Relaxed structures: Fm-3m Yb(111) on P63/mmc BN(0001)

3 cells of Yb(111) on 7 of BN(0001), with [11-2] along [5-4-10]; the film is strained by +1.1% and +1.1% in the plane and −0.3% along its normal. The learned potential PET-MAD placed the film on the substrate, for up to three pairs of terminations. DFT then relaxed up to 6 Å on each side of the interface, with the rest of the substrate held and the rest of the film rigid, and the same atoms of each slab alone.

The interface (B42N42Yb12), relaxed in r2SCAN+rVV10:
96
Lattice="-1.2511 6.5011 0 -5.0046 -4.3341 0 0 0 43.2" pbc="T T F"
B -4.988 -2.889 6.649
N -4.988 -1.444 6.649
N -2.486 -1.444 6.649
B -3.737 -0.722 6.649
B -1.234 -0.722 6.649
N -3.737 0.723 6.649
N -1.235 0.723 6.649
B -4.988 1.445 6.649
B -2.486 1.445 6.649
N -4.988 2.89 6.649
N -2.486 2.89 6.649
B -3.737 3.612 6.649
B -1.234 3.612 6.649
N -1.235 5.057 6.649
N -5.014 -2.898 9.972
B -5.014 -1.454 9.972
B -2.512 -1.454 9.972
N -3.763 -0.732 9.972
N -1.261 -0.731 9.972
B -3.763 0.713 9.972
B -1.261 0.713 9.972
N -5.014 1.436 9.972
N -2.512 1.436 9.972
B -5.014 2.88 9.972
B -2.512 2.88 9.972
N -3.763 3.603 9.972
N -1.261 3.603 9.972
B -1.261 5.047 9.972
B -5.005 -2.889 13.341
N -5.005 -1.445 13.341
N -2.502 -1.445 13.341
B -3.753 -0.722 13.341
B -1.251 -0.722 13.341
N -3.753 0.722 13.341
N -1.251 0.722 13.341
B -5.005 1.445 13.341
B -2.502 1.445 13.341
N -5.005 2.889 13.341
N -2.502 2.889 13.341
B -3.753 3.612 13.341
B -1.251 3.612 13.341
N -1.251 5.056 13.341
N -5.005 -2.889 16.576
B -5.005 -1.445 16.576
B -2.502 -1.445 16.576
N -3.753 -0.722 16.576
N -1.251 -0.722 16.576
B -3.753 0.722 16.576
B -1.251 0.722 16.576
N -5.005 1.445 16.576
N -2.502 1.445 16.576
B -5.005 2.889 16.576
B -2.502 2.889 16.576
N -3.753 3.612 16.576
N -1.251 3.612 16.576
B -1.251 5.056 16.576
B -5.001 -2.886 19.884
N -5 -1.441 19.883
N -2.498 -1.441 19.883
B -3.749 -0.719 19.883
B -1.247 -0.719 19.883
N -3.749 0.726 19.884
N -1.247 0.726 19.883
B -5 1.448 19.883
B -2.498 1.449 19.884
N -5 2.893 19.884
N -2.498 2.893 19.883
B -3.749 3.616 19.883
B -1.247 3.615 19.883
N -1.247 5.06 19.884
N -5.006 -2.886 23.187
B -5.005 -1.441 23.188
B -2.503 -1.441 23.178
N -3.754 -0.719 23.184
N -1.252 -0.72 23.185
B -3.753 0.725 23.203
B -1.252 0.725 23.188
N -5.005 1.448 23.221
N -2.503 1.448 23.189
B -5.005 2.894 23.201
B -2.503 2.892 23.188
N -3.754 3.616 23.183
N -1.252 3.614 23.189
B -1.253 5.059 23.203
Yb -2.494 -1.425 27.118
Yb -4.998 1.462 27.115
Yb -1.245 2.186 27.112
Yb -4.153 -2.874 29.989
Yb -2.9 0.738 29.989
Yb -1.649 4.349 29.99
Yb -4.579 -0.702 32.902
Yb -0.826 0.02 32.902
Yb -3.328 2.91 32.902
Yb -2.496 -1.415 36.053
Yb -4.999 1.474 36.053
Yb -1.245 2.197 36.053

The strained slab of Fm-3m Yb(111) alone (Yb12), relaxed in r2SCAN+rVV10:
12
Lattice="-1.2511 6.5011 0 -5.0046 -4.3341 0 0 0 23.04" pbc="T T F"
Yb -2.51 -1.425 7.278
Yb -5.012 1.464 7.278
Yb -1.258 2.187 7.278
Yb -4.165 -2.874 10.173
Yb -2.913 0.738 10.173
Yb -1.662 4.35 10.173
Yb -4.592 -0.702 13.124
Yb -0.838 0.021 13.124
Yb -3.341 2.91 13.124
Yb -2.509 -1.415 16.276
Yb -5.011 1.474 16.276
Yb -1.258 2.197 16.276
